Relaxed point defects in Ti4C3N (Pm-3m)

Each is one defect in a periodic cell, named by the atoms that it adds and removes. Nearby atoms may have rearranged, and its site needn't be the most stable one. Unless it was free, the lattice is the bulk crystal's, which may come from another functional.

One C vacancy (C26N9Ti36), relaxed in r2SCAN:
71
Lattice="0 -4.3011 -8.6023 -8.6023 0 4.3011 -4.3011 8.6023 0" pbc="T T T"
N -2.151 -2.149 -6.451
C -4.301 0 -6.452
N -6.451 2.149 -6.452
Ti -4.292 2.16 -6.463
Ti -6.452 4.301 -6.452
C -4.288 4.301 -6.464
Ti -4.31 -2.16 -6.44
Ti -2.155 -0.013 -6.444
C -8.615 4.302 -6.439
C -8.59 -2.163 -4.302
C -4.317 -2.165 -4.301
C -0.004 -2.15 -4.301
Ti -2.137 -2.138 -4.298
Ti -6.45 -2.049 -4.294
C -10.752 0.018 -4.302
Ti -8.602 0 -4.301
C -6.453 -0.018 -4.3
Ti -4.29 0.011 -4.302
C -2.15 -0.002 -4.302
Ti -10.755 2.049 -4.308
Ti -6.442 2.138 -4.298
C -4.304 2.149 -4.3
Ti -2.15 2.147 -4.287
C -8.615 2.163 -4.301
Ti -8.509 4.297 -4.301
C -6.469 4.301 -4.302
Ti -4.317 4.302 -4.291
Ti -8.596 -2.16 -2.157
N -6.451 -2.162 -2.163
Ti -2.161 0.006 -2.162
N -10.754 2.161 -2.164
Ti -8.618 2.16 -2.159
N -6.45 2.15 -2.151
Ti -4.301 2.151 -2.151
C -8.617 4.301 -2.164
C -4.302 4.3 -2.153
Ti -8.606 6.44 -2.159
N -6.452 6.452 -2.151
C -8.602 0.001 -2.147
Ti -6.45 0.011 -2.141
C -4.301 0.001 -2.148
N -2.152 2.151 -2.15
Ti -6.441 4.295 -2.139
Ti -4.297 6.464 -2.142
Ti -10.756 4.301 -2.043
Ti -8.614 0.003 -0.013
C -6.451 -0.001 0.018
Ti -4.286 -0.001 -0.01
C -2.133 0 0.001
Ti -0.094 0.004 0
C -8.602 2.151 0
Ti -6.452 2.154 -0.015
C -4.299 2.152 -0.001
Ti -2.16 2.163 -0.003
C -10.754 4.302 -0.018
Ti -8.59 4.298 0.013
C -6.452 4.303 0.001
Ti -4.313 4.29 0.001
Ti -6.466 6.439 -0.003
Ti -10.753 6.452 0
C -8.598 6.451 0
C -4.285 6.466 0
Ti -6.448 0.001 2.043
Ti -10.754 4.29 2.141
C -8.602 4.3 2.147
Ti -6.448 4.314 2.143
C -8.587 0 2.164
Ti -8.587 2.141 2.159
N -6.451 2.14 2.164
N -10.753 6.463 2.163
Ti -8.608 6.461 2.157
